Relaxed structures from a DFT study of AlMe3 adsorbed on bare rutile SnO2(110)

They can include metastable forms and reference structures, such as a clean host or a free molecule. Learned potentials proposed many of the starting structures, and made any amorphous part.

A slab (AlC3H9O96Sn48), relaxed in r2SCAN+rVV10 with the first 72 atoms held:
157
Lattice="11.7086 0 0 4.0184 10.9974 0 0 0 34" pbc="T T F"
O 7.163 0.916 5
O 9.784 2.749 5
O 12.405 4.582 5
O 3.318 6.415 5
O 5.939 8.248 5
O 8.56 10.081 5
Sn 5.852 0 6.164
Sn 8.473 1.833 6.164
Sn 11.095 3.666 6.164
Sn 13.716 5.498 6.164
Sn 4.628 7.331 6.164
Sn 7.25 9.164 6.164
O 9.682 0.104 6.285
O 4.644 1.728 6.286
O 12.303 1.937 6.285
O 7.265 3.561 6.286
O 3.216 3.77 6.285
O 9.886 5.394 6.286
O 5.837 5.603 6.285
O 12.507 7.226 6.286
O 8.458 7.436 6.285
O 3.42 9.059 6.286
O 11.079 9.269 6.285
O 6.041 10.892 6.286
Sn 11.706 0 6.57
Sn 2.619 1.833 6.57
Sn 5.24 3.666 6.57
Sn 7.861 5.498 6.57
Sn 10.482 7.331 6.57
Sn 13.104 9.164 6.57
O 7.163 0.916 7.616
O 9.784 2.749 7.616
O 12.405 4.582 7.616
O 3.318 6.415 7.616
O 5.939 8.248 7.616
O 8.56 10.08 7.616
O 11.706 0 8.556
O 2.619 1.833 8.556
O 5.24 3.666 8.556
O 7.861 5.499 8.556
O 10.482 7.332 8.556
O 13.103 9.165 8.556
Sn 7.163 0.916 9.634
Sn 9.784 2.749 9.634
Sn 12.405 4.582 9.634
Sn 3.317 6.415 9.634
Sn 5.939 8.248 9.634
Sn 8.56 10.081 9.634
O 9.226 0.756 9.745
O 5.099 1.077 9.744
O 11.848 2.589 9.745
O 7.72 2.91 9.744
O 2.76 4.421 9.745
O 10.341 4.743 9.744
O 5.381 6.254 9.745
O 12.962 6.576 9.744
O 8.002 8.087 9.745
O 3.875 8.409 9.744
O 10.623 9.92 9.745
O 6.496 10.242 9.744
Sn 1.308 0.916 9.898
Sn 3.929 2.749 9.898
Sn 6.551 4.582 9.898
Sn 9.172 6.415 9.898
Sn 11.793 8.248 9.898
Sn 14.414 10.081 9.898
O 11.706 0 11.166
O 2.619 1.833 11.166
O 5.24 3.666 11.166
O 7.861 5.498 11.166
O 10.482 7.331 11.166
O 13.104 9.164 11.166
O 7.198 0.93 11.724
O 12.379 4.554 11.724
O 3.315 6.426 11.711
O 5.933 8.256 11.718
O 8.551 10.087 11.711
O 9.789 2.742 11.758
Sn 5.86 0.006 12.953
Sn 13.707 5.493 12.953
Sn 4.627 7.33 12.982
Sn 7.251 9.165 12.983
O 4.686 1.674 13.118
Sn 8.495 1.85 13.069
Sn 11.071 3.651 13.069
O 3.179 3.829 13.119
O 5.794 5.663 13.129
O 12.543 7.168 13.118
O 8.416 7.497 13.129
O 11.036 9.323 13.118
O 9.655 0.152 13.184
Sn 2.628 1.838 13.227
O 12.268 1.978 13.184
O 7.3 3.513 13.159
Sn 5.24 3.667 13.245
O 9.919 5.344 13.159
Sn 10.481 7.332 13.245
O 3.462 9.008 13.156
Sn 13.096 9.158 13.227
O 6.075 10.835 13.156
Sn 4.017 10.996 13.249
Sn 7.859 5.501 13.251
O 7.137 0.888 14.306
O 12.44 4.597 14.305
O 3.314 6.421 14.32
O 5.937 8.25 14.325
O 8.556 10.086 14.32
O 9.784 2.748 14.459
O 2.682 1.819 15.237
O 13.094 9.101 15.237
O 5.205 3.693 15.261
O 7.824 5.551 15.265
O 10.468 7.374 15.261
O 4.046 10.954 15.313
Sn 7.148 0.896 16.281
Sn 12.429 4.588 16.28
Sn 3.322 6.424 16.303
Sn 5.95 8.231 16.3
Sn 8.55 10.079 16.303
O 9.151 0.727 16.492
O 11.9 2.649 16.491
O 7.671 2.818 16.488
O 10.444 4.757 16.487
Sn 1.349 0.962 16.609
O 5.121 1.009 16.6
Sn 9.774 2.763 16.589
O 2.739 4.484 16.605
O 5.338 6.314 16.62
O 13.018 6.531 16.6
O 7.961 8.149 16.62
O 3.926 8.383 16.626
O 10.572 9.961 16.606
Sn 14.357 10.058 16.608
O 6.503 10.185 16.626
Sn 3.95 2.759 16.718
Sn 6.558 4.559 16.696
Sn 9.191 6.4 16.696
Sn 11.776 8.232 16.718
O 11.646 0.084 17.917
O 2.631 1.801 17.86
O 5.238 3.682 17.894
O 7.897 5.447 17.863
O 10.467 7.338 17.894
O 13.13 9.141 17.86
C 9.777 2.765 18.746
H 9.306 1.851 19.119
H 10.799 2.882 19.115
H 9.187 3.62 19.078
Al 11.393 0.436 19.634
H 1.551 2.2 19.921
H 13.085 10.344 19.914
C 1.042 1.467 20.547
C 13.964 10.52 20.534
H 1.825 0.803 20.93
H 14.292 9.531 20.872
H 9.654 0.083 21.427
H 12.312 1.97 21.414

A slab (AlC3H9O96Sn48), relaxed in r2SCAN+rVV10 with the first 72 atoms held:
157
Lattice="11.7086 0 0 4.0184 10.9974 0 0 0 34" pbc="T T F"
O 7.163 0.916 5
O 9.784 2.749 5
O 12.405 4.582 5
O 3.318 6.415 5
O 5.939 8.248 5
O 8.56 10.081 5
Sn 5.852 0 6.164
Sn 8.473 1.833 6.164
Sn 11.095 3.666 6.164
Sn 13.716 5.498 6.164
Sn 4.628 7.331 6.164
Sn 7.25 9.164 6.164
O 9.682 0.104 6.285
O 4.644 1.728 6.286
O 12.303 1.937 6.285
O 7.265 3.561 6.286
O 3.216 3.77 6.285
O 9.886 5.394 6.286
O 5.837 5.603 6.285
O 12.507 7.226 6.286
O 8.458 7.436 6.285
O 3.42 9.059 6.286
O 11.079 9.269 6.285
O 6.041 10.892 6.286
Sn 11.706 0 6.57
Sn 2.619 1.833 6.57
Sn 5.24 3.666 6.57
Sn 7.861 5.498 6.57
Sn 10.482 7.331 6.57
Sn 13.104 9.164 6.57
O 7.163 0.916 7.616
O 9.784 2.749 7.616
O 12.405 4.582 7.616
O 3.318 6.415 7.616
O 5.939 8.248 7.616
O 8.56 10.08 7.616
O 11.706 0 8.556
O 2.619 1.833 8.556
O 5.24 3.666 8.556
O 7.861 5.499 8.556
O 10.482 7.332 8.556
O 13.103 9.165 8.556
Sn 7.163 0.916 9.634
Sn 9.784 2.749 9.634
Sn 12.405 4.582 9.634
Sn 3.317 6.415 9.634
Sn 5.939 8.248 9.634
Sn 8.56 10.081 9.634
O 9.226 0.756 9.745
O 5.099 1.077 9.744
O 11.848 2.589 9.745
O 7.72 2.91 9.744
O 2.76 4.421 9.745
O 10.341 4.743 9.744
O 5.381 6.254 9.745
O 12.962 6.576 9.744
O 8.002 8.087 9.745
O 3.875 8.409 9.744
O 10.623 9.92 9.745
O 6.496 10.242 9.744
Sn 1.308 0.916 9.898
Sn 3.929 2.749 9.898
Sn 6.551 4.582 9.898
Sn 9.172 6.415 9.898
Sn 11.793 8.248 9.898
Sn 14.414 10.081 9.898
O 11.706 0 11.166
O 2.619 1.833 11.166
O 5.24 3.666 11.166
O 7.861 5.498 11.166
O 10.482 7.331 11.166
O 13.104 9.164 11.166
O 7.161 0.916 11.73
O 9.799 2.731 11.73
O 12.417 4.563 11.73
O 3.317 6.416 11.73
O 5.926 8.27 11.731
O 8.545 10.101 11.732
Sn 8.465 1.835 12.995
Sn 11.094 3.667 12.996
Sn 13.715 5.506 12.998
Sn 4.627 7.327 12.997
Sn 7.248 9.166 12.996
Sn 9.875 10.996 13
O 9.635 0.157 13.165
O 4.689 1.678 13.167
Sn 2.639 1.848 13.205
O 12.274 1.98 13.246
O 7.304 3.509 13.166
O 3.182 3.832 13.167
O 9.925 5.337 13.165
O 5.8 5.661 13.168
O 12.542 7.172 13.168
O 8.416 7.495 13.164
O 3.451 9 13.167
O 11.037 9.323 13.168
O 6.068 10.853 13.244
Sn 15.703 10.984 13.205
Sn 5.248 3.673 13.259
Sn 7.864 5.502 13.26
Sn 10.478 7.33 13.26
Sn 13.094 9.159 13.259
O 9.778 2.745 14.338
O 12.408 4.588 14.344
O 5.933 8.251 14.346
O 8.559 10.087 14.347
O 7.163 0.916 14.368
O 3.318 6.418 14.364
O 2.712 1.891 15.276
O 5.246 3.668 15.303
O 7.864 5.504 15.298
O 10.473 7.332 15.299
O 13.097 9.165 15.305
O 15.634 10.934 15.276
Sn 1.298 0.93 16.327
Sn 9.763 2.77 16.317
Sn 12.393 4.606 16.328
Sn 5.947 8.233 16.328
Sn 8.57 10.069 16.329
Sn 7.165 0.912 16.362
Sn 3.319 6.414 16.355
O 11.827 2.619 16.523
O 7.745 2.85 16.641
O 5.336 6.304 16.64
O 13.011 6.529 16.638
O 10.591 9.976 16.646
O 6.507 10.226 16.568
O 9.239 0.817 16.71
O 5.093 1.021 16.709
Sn 3.967 2.773 16.739
O 2.704 4.431 16.685
O 10.384 4.677 16.671
O 7.953 8.158 16.691
O 3.929 8.395 16.706
Sn 14.378 10.055 16.745
Sn 6.555 4.587 16.756
Sn 9.167 6.417 16.75
Sn 11.786 8.243 16.754
O 7.865 5.492 17.93
O 10.495 7.31 17.93
O 0.197 0.137 17.95
O 2.418 1.696 17.954
O 5.223 3.667 17.954
O 13.11 9.17 17.955
H 13.233 4.399 19.037
H 11.592 5.132 19.02
Al 1.398 0.786 19.062
H 11.488 2.572 19.116
C 12.301 4.531 19.597
C 11.709 3.189 20
H 10.76 3.296 20.529
H 12.553 5.131 20.473
H 12.381 2.65 20.676
C 1.795 0.174 20.839
H 6.309 10.197 20.8
H 0.887 0.05 21.433
H 2.462 0.858 21.368

A slab (AlC3H9O96Sn48), relaxed in r2SCAN+rVV10 with the first 72 atoms held:
157
Lattice="11.7086 0 0 4.0184 10.9974 0 0 0 34" pbc="T T F"
O 7.163 0.916 5
O 9.784 2.749 5
O 12.405 4.582 5
O 3.318 6.415 5
O 5.939 8.248 5
O 8.56 10.081 5
Sn 5.852 0 6.164
Sn 8.473 1.833 6.164
Sn 11.095 3.666 6.164
Sn 13.716 5.498 6.164
Sn 4.628 7.331 6.164
Sn 7.25 9.164 6.164
O 9.682 0.104 6.285
O 4.644 1.728 6.286
O 12.303 1.937 6.285
O 7.265 3.561 6.286
O 3.216 3.77 6.285
O 9.886 5.394 6.286
O 5.837 5.603 6.285
O 12.507 7.226 6.286
O 8.458 7.436 6.285
O 3.42 9.059 6.286
O 11.079 9.269 6.285
O 6.041 10.892 6.286
Sn 11.706 0 6.57
Sn 2.619 1.833 6.57
Sn 5.24 3.666 6.57
Sn 7.861 5.498 6.57
Sn 10.482 7.331 6.57
Sn 13.104 9.164 6.57
O 7.163 0.916 7.616
O 9.784 2.749 7.616
O 12.405 4.582 7.616
O 3.318 6.415 7.616
O 5.939 8.248 7.616
O 8.56 10.08 7.616
O 11.706 0 8.556
O 2.619 1.833 8.556
O 5.24 3.666 8.556
O 7.861 5.499 8.556
O 10.482 7.332 8.556
O 13.103 9.165 8.556
Sn 7.163 0.916 9.634
Sn 9.784 2.749 9.634
Sn 12.405 4.582 9.634
Sn 3.317 6.415 9.634
Sn 5.939 8.248 9.634
Sn 8.56 10.081 9.634
O 9.226 0.756 9.745
O 5.099 1.077 9.744
O 11.848 2.589 9.745
O 7.72 2.91 9.744
O 2.76 4.421 9.745
O 10.341 4.743 9.744
O 5.381 6.254 9.745
O 12.962 6.576 9.744
O 8.002 8.087 9.745
O 3.875 8.409 9.744
O 10.623 9.92 9.745
O 6.496 10.242 9.744
Sn 1.308 0.916 9.898
Sn 3.929 2.749 9.898
Sn 6.551 4.582 9.898
Sn 9.172 6.415 9.898
Sn 11.793 8.248 9.898
Sn 14.414 10.081 9.898
O 11.706 0 11.166
O 2.619 1.833 11.166
O 5.24 3.666 11.166
O 7.861 5.498 11.166
O 10.482 7.331 11.166
O 13.104 9.164 11.166
O 7.198 0.931 11.724
O 12.379 4.554 11.724
O 3.314 6.426 11.711
O 5.933 8.256 11.718
O 8.55 10.087 11.711
O 9.789 2.742 11.758
Sn 5.86 0.006 12.953
Sn 13.707 5.493 12.954
Sn 4.627 7.33 12.983
Sn 7.251 9.165 12.983
O 4.686 1.675 13.118
Sn 8.495 1.85 13.069
Sn 11.071 3.651 13.069
O 3.179 3.829 13.119
O 5.793 5.663 13.129
O 12.542 7.168 13.118
O 8.416 7.497 13.129
O 11.036 9.323 13.118
O 9.655 0.152 13.183
Sn 2.627 1.838 13.227
O 12.267 1.979 13.183
O 7.3 3.513 13.159
Sn 5.24 3.668 13.245
O 9.919 5.344 13.159
Sn 10.48 7.332 13.246
O 3.462 9.008 13.156
Sn 13.096 9.158 13.227
O 6.075 10.835 13.156
Sn 4.017 10.996 13.249
Sn 7.859 5.501 13.251
O 7.136 0.888 14.305
O 12.44 4.597 14.305
O 3.314 6.421 14.32
O 5.937 8.25 14.325
O 8.556 10.086 14.32
O 9.784 2.748 14.459
O 2.681 1.82 15.237
O 13.094 9.101 15.237
O 5.204 3.694 15.261
O 7.824 5.552 15.265
O 10.468 7.375 15.261
O 4.046 10.954 15.313
Sn 7.148 0.897 16.28
Sn 12.428 4.589 16.281
Sn 3.322 6.424 16.303
Sn 5.949 8.232 16.301
Sn 8.549 10.08 16.303
O 9.151 0.728 16.491
O 11.899 2.65 16.492
O 7.67 2.818 16.486
O 10.444 4.758 16.487
Sn 1.349 0.963 16.609
O 5.121 1.009 16.6
Sn 9.773 2.764 16.589
O 2.738 4.485 16.606
O 5.337 6.315 16.621
O 13.018 6.532 16.601
O 7.96 8.149 16.621
O 3.925 8.383 16.626
O 10.571 9.962 16.605
Sn 14.357 10.058 16.609
O 6.502 10.186 16.626
Sn 3.949 2.76 16.718
Sn 6.557 4.56 16.696
Sn 9.19 6.401 16.696
Sn 11.776 8.233 16.718
O 11.646 0.086 17.917
O 2.631 1.801 17.86
O 5.238 3.683 17.894
O 7.896 5.448 17.863
O 10.467 7.339 17.894
O 13.129 9.143 17.86
C 9.771 2.764 18.746
H 9.307 1.845 19.116
H 10.791 2.889 19.117
H 9.173 3.614 19.076
Al 11.398 0.443 19.634
H 1.525 2.242 19.912
H 13.114 10.303 19.922
C 1.039 1.492 20.538
C 13.984 10.514 20.544
H 1.842 0.842 20.902
H 14.335 9.541 20.906
H 9.655 0.087 21.424
H 12.311 1.978 21.416

A slab (AlC3H9O96Sn48), relaxed in r2SCAN+rVV10 with the first 72 atoms held:
157
Lattice="11.7086 0 0 4.0184 10.9974 0 0 0 34" pbc="T T F"
O 7.163 0.916 5
O 9.784 2.749 5
O 12.405 4.582 5
O 3.318 6.415 5
O 5.939 8.248 5
O 8.56 10.081 5
Sn 5.852 0 6.164
Sn 8.473 1.833 6.164
Sn 11.095 3.666 6.164
Sn 13.716 5.498 6.164
Sn 4.628 7.331 6.164
Sn 7.25 9.164 6.164
O 9.682 0.104 6.285
O 4.644 1.728 6.286
O 12.303 1.937 6.285
O 7.265 3.561 6.286
O 3.216 3.77 6.285
O 9.886 5.394 6.286
O 5.837 5.603 6.285
O 12.507 7.226 6.286
O 8.458 7.436 6.285
O 3.42 9.059 6.286
O 11.079 9.269 6.285
O 6.041 10.892 6.286
Sn 11.706 0 6.57
Sn 2.619 1.833 6.57
Sn 5.24 3.666 6.57
Sn 7.861 5.498 6.57
Sn 10.482 7.331 6.57
Sn 13.104 9.164 6.57
O 7.163 0.916 7.616
O 9.784 2.749 7.616
O 12.405 4.582 7.616
O 3.318 6.415 7.616
O 5.939 8.248 7.616
O 8.56 10.08 7.616
O 11.706 0 8.556
O 2.619 1.833 8.556
O 5.24 3.666 8.556
O 7.861 5.499 8.556
O 10.482 7.332 8.556
O 13.103 9.165 8.556
Sn 7.163 0.916 9.634
Sn 9.784 2.749 9.634
Sn 12.405 4.582 9.634
Sn 3.317 6.415 9.634
Sn 5.939 8.248 9.634
Sn 8.56 10.081 9.634
O 9.226 0.756 9.745
O 5.099 1.077 9.744
O 11.848 2.589 9.745
O 7.72 2.91 9.744
O 2.76 4.421 9.745
O 10.341 4.743 9.744
O 5.381 6.254 9.745
O 12.962 6.576 9.744
O 8.002 8.087 9.745
O 3.875 8.409 9.744
O 10.623 9.92 9.745
O 6.496 10.242 9.744
Sn 1.308 0.916 9.898
Sn 3.929 2.749 9.898
Sn 6.551 4.582 9.898
Sn 9.172 6.415 9.898
Sn 11.793 8.248 9.898
Sn 14.414 10.081 9.898
O 11.706 0 11.166
O 2.619 1.833 11.166
O 5.24 3.666 11.166
O 7.861 5.498 11.166
O 10.482 7.331 11.166
O 13.104 9.164 11.166
O 7.198 0.931 11.724
O 12.379 4.554 11.724
O 3.315 6.426 11.711
O 5.933 8.256 11.718
O 8.55 10.087 11.711
O 9.789 2.742 11.757
Sn 5.86 0.006 12.953
Sn 13.707 5.493 12.954
Sn 4.627 7.33 12.983
Sn 7.251 9.165 12.983
O 4.686 1.674 13.118
Sn 8.495 1.85 13.069
Sn 11.071 3.651 13.069
O 3.179 3.829 13.119
O 5.794 5.663 13.129
O 12.543 7.168 13.118
O 8.416 7.497 13.129
O 11.036 9.323 13.118
O 9.655 0.152 13.183
Sn 2.628 1.838 13.227
O 12.268 1.978 13.183
O 7.3 3.513 13.159
Sn 5.24 3.668 13.245
O 9.919 5.344 13.159
Sn 10.48 7.332 13.246
O 3.462 9.008 13.156
Sn 13.096 9.158 13.227
O 6.075 10.835 13.156
Sn 4.017 10.996 13.249
Sn 7.859 5.501 13.251
O 7.137 0.888 14.305
O 12.44 4.597 14.305
O 3.314 6.421 14.32
O 5.937 8.25 14.325
O 8.556 10.086 14.32
O 9.785 2.748 14.459
O 2.682 1.82 15.237
O 13.094 9.101 15.237
O 5.204 3.694 15.261
O 7.824 5.552 15.265
O 10.468 7.374 15.261
O 4.046 10.954 15.313
Sn 7.148 0.896 16.28
Sn 12.428 4.589 16.281
Sn 3.322 6.424 16.303
Sn 5.95 8.232 16.3
Sn 8.55 10.08 16.303
O 9.151 0.727 16.491
O 11.9 2.65 16.492
O 7.671 2.818 16.486
O 10.444 4.757 16.487
Sn 1.349 0.962 16.609
O 5.121 1.009 16.6
Sn 9.774 2.764 16.589
O 2.739 4.484 16.606
O 5.338 6.315 16.62
O 13.018 6.531 16.6
O 7.96 8.149 16.621
O 3.925 8.383 16.626
O 10.572 9.962 16.606
Sn 14.357 10.058 16.609
O 6.503 10.185 16.626
Sn 3.95 2.759 16.718
Sn 6.558 4.559 16.696
Sn 9.191 6.4 16.696
Sn 11.776 8.232 16.718
O 11.647 0.086 17.917
O 2.631 1.8 17.86
O 5.239 3.683 17.894
O 7.897 5.448 17.863
O 10.467 7.339 17.894
O 13.129 9.143 17.86
C 9.771 2.763 18.746
H 9.308 1.844 19.115
H 10.791 2.89 19.118
H 9.171 3.612 19.077
Al 11.399 0.445 19.633
H 1.52 2.248 19.91
H 13.112 10.313 19.922
C 1.039 1.496 20.536
C 13.983 10.518 20.543
H 1.845 0.848 20.896
H 14.331 9.543 20.901
H 9.658 0.091 21.425
H 12.312 1.979 21.415

A slab (AlC3H9O96Sn48), relaxed in r2SCAN+rVV10 with the first 72 atoms held:
157
Lattice="11.7086 0 0 4.0184 10.9974 0 0 0 34" pbc="T T F"
O 7.163 0.916 5
O 9.784 2.749 5
O 12.405 4.582 5
O 3.318 6.415 5
O 5.939 8.248 5
O 8.56 10.081 5
Sn 5.852 0 6.164
Sn 8.473 1.833 6.164
Sn 11.095 3.666 6.164
Sn 13.716 5.498 6.164
Sn 4.628 7.331 6.164
Sn 7.25 9.164 6.164
O 9.682 0.104 6.285
O 4.644 1.728 6.286
O 12.303 1.937 6.285
O 7.265 3.561 6.286
O 3.216 3.77 6.285
O 9.886 5.394 6.286
O 5.837 5.603 6.285
O 12.507 7.226 6.286
O 8.458 7.436 6.285
O 3.42 9.059 6.286
O 11.079 9.269 6.285
O 6.041 10.892 6.286
Sn 11.706 0 6.57
Sn 2.619 1.833 6.57
Sn 5.24 3.666 6.57
Sn 7.861 5.498 6.57
Sn 10.482 7.331 6.57
Sn 13.104 9.164 6.57
O 7.163 0.916 7.616
O 9.784 2.749 7.616
O 12.405 4.582 7.616
O 3.318 6.415 7.616
O 5.939 8.248 7.616
O 8.56 10.08 7.616
O 11.706 0 8.556
O 2.619 1.833 8.556
O 5.24 3.666 8.556
O 7.861 5.499 8.556
O 10.482 7.332 8.556
O 13.103 9.165 8.556
Sn 7.163 0.916 9.634
Sn 9.784 2.749 9.634
Sn 12.405 4.582 9.634
Sn 3.317 6.415 9.634
Sn 5.939 8.248 9.634
Sn 8.56 10.081 9.634
O 9.226 0.756 9.745
O 5.099 1.077 9.744
O 11.848 2.589 9.745
O 7.72 2.91 9.744
O 2.76 4.421 9.745
O 10.341 4.743 9.744
O 5.381 6.254 9.745
O 12.962 6.576 9.744
O 8.002 8.087 9.745
O 3.875 8.409 9.744
O 10.623 9.92 9.745
O 6.496 10.242 9.744
Sn 1.308 0.916 9.898
Sn 3.929 2.749 9.898
Sn 6.551 4.582 9.898
Sn 9.172 6.415 9.898
Sn 11.793 8.248 9.898
Sn 14.414 10.081 9.898
O 11.706 0 11.166
O 2.619 1.833 11.166
O 5.24 3.666 11.166
O 7.861 5.498 11.166
O 10.482 7.331 11.166
O 13.104 9.164 11.166
O 7.161 0.919 11.72
O 9.784 2.754 11.724
O 12.396 4.597 11.723
O 3.308 6.429 11.719
O 5.928 8.262 11.724
O 8.554 10.082 11.725
Sn 5.846 0.005 12.987
Sn 8.47 1.84 12.987
Sn 11.095 3.67 13
Sn 13.71 5.5 12.996
Sn 4.629 7.337 12.998
Sn 7.245 9.165 13.001
O 9.638 0.164 13.139
O 4.681 1.675 13.149
O 12.264 1.997 13.124
O 7.301 3.508 13.149
O 3.173 3.826 13.131
O 5.799 5.662 13.132
O 8.415 7.493 13.124
O 11.038 9.331 13.138
Sn 11.706 0.009 13.235
Sn 5.235 3.673 13.248
O 9.921 5.34 13.152
O 12.543 7.185 13.173
Sn 10.473 7.335 13.236
O 3.446 9.011 13.173
Sn 13.094 9.177 13.244
O 6.079 10.841 13.152
Sn 2.616 1.839 13.25
Sn 7.856 5.503 13.25
O 7.164 0.914 14.333
O 9.783 2.737 14.341
O 12.403 4.563 14.344
O 3.337 6.386 14.308
O 5.957 8.242 14.347
O 8.572 10.077 14.342
O 11.69 0.066 15.249
O 2.61 1.85 15.27
O 5.238 3.668 15.268
O 7.848 5.512 15.271
O 10.427 7.37 15.25
O 13.038 9.256 15.291
Sn 7.147 0.938 16.314
Sn 9.783 2.75 16.326
Sn 12.396 4.605 16.346
Sn 3.307 6.427 16.292
Sn 8.559 10.081 16.327
O 12.98 6.567 16.373
Sn 5.919 8.264 16.351
O 3.874 8.388 16.372
O 5.127 1.022 16.599
O 11.797 2.658 16.629
O 7.761 2.864 16.599
O 2.715 4.499 16.583
O 10.363 4.702 16.592
O 5.322 6.322 16.585
O 7.955 8.158 16.632
Sn 11.767 8.237 16.643
Sn 14.433 10.103 16.639
O 6.526 10.207 16.592
O 9.167 0.797 16.658
Sn 1.309 0.94 16.72
Sn 3.92 2.766 16.718
Sn 6.538 4.597 16.718
Sn 9.15 6.423 16.72
O 10.605 9.989 16.66
O 2.614 1.851 17.89
O 5.24 3.665 17.884
O 7.846 5.509 17.89
O 10.493 7.346 17.86
O 13.234 8.983 17.89
O 15.705 10.995 17.858
H 2.181 5.482 18.816
H 4.604 7.188 18.815
H 12.2 6.124 18.91
H 4.573 8.999 18.893
C 13.211 6.177 19.332
C 4.189 8.067 19.328
Al 13.882 8.076 19.411
H 4.59 8.008 20.346
H 13.145 5.785 20.354
H 12.061 9.13 20.896
C 13.153 9.122 20.935
H 13.522 10.149 20.901
H 13.469 8.665 21.876

The free adsorbate (AlC3H9), relaxed in r2SCAN+rVV10:
13
AlC3H9
Al -0.014 0.02 -0.055
C -0.974 1.389 0.956
H -0.862 1.204 2.031
H -2.049 1.391 0.759
H -0.597 2.399 0.779
C 1.866 0.291 -0.511
H 2.498 0.005 0.338
H 2.106 1.335 -0.726
H 2.196 -0.314 -1.359
C -0.905 -1.66 -0.501
H -0.834 -2.352 0.347
H -1.972 -1.536 -0.7
H -0.458 -2.172 -1.356
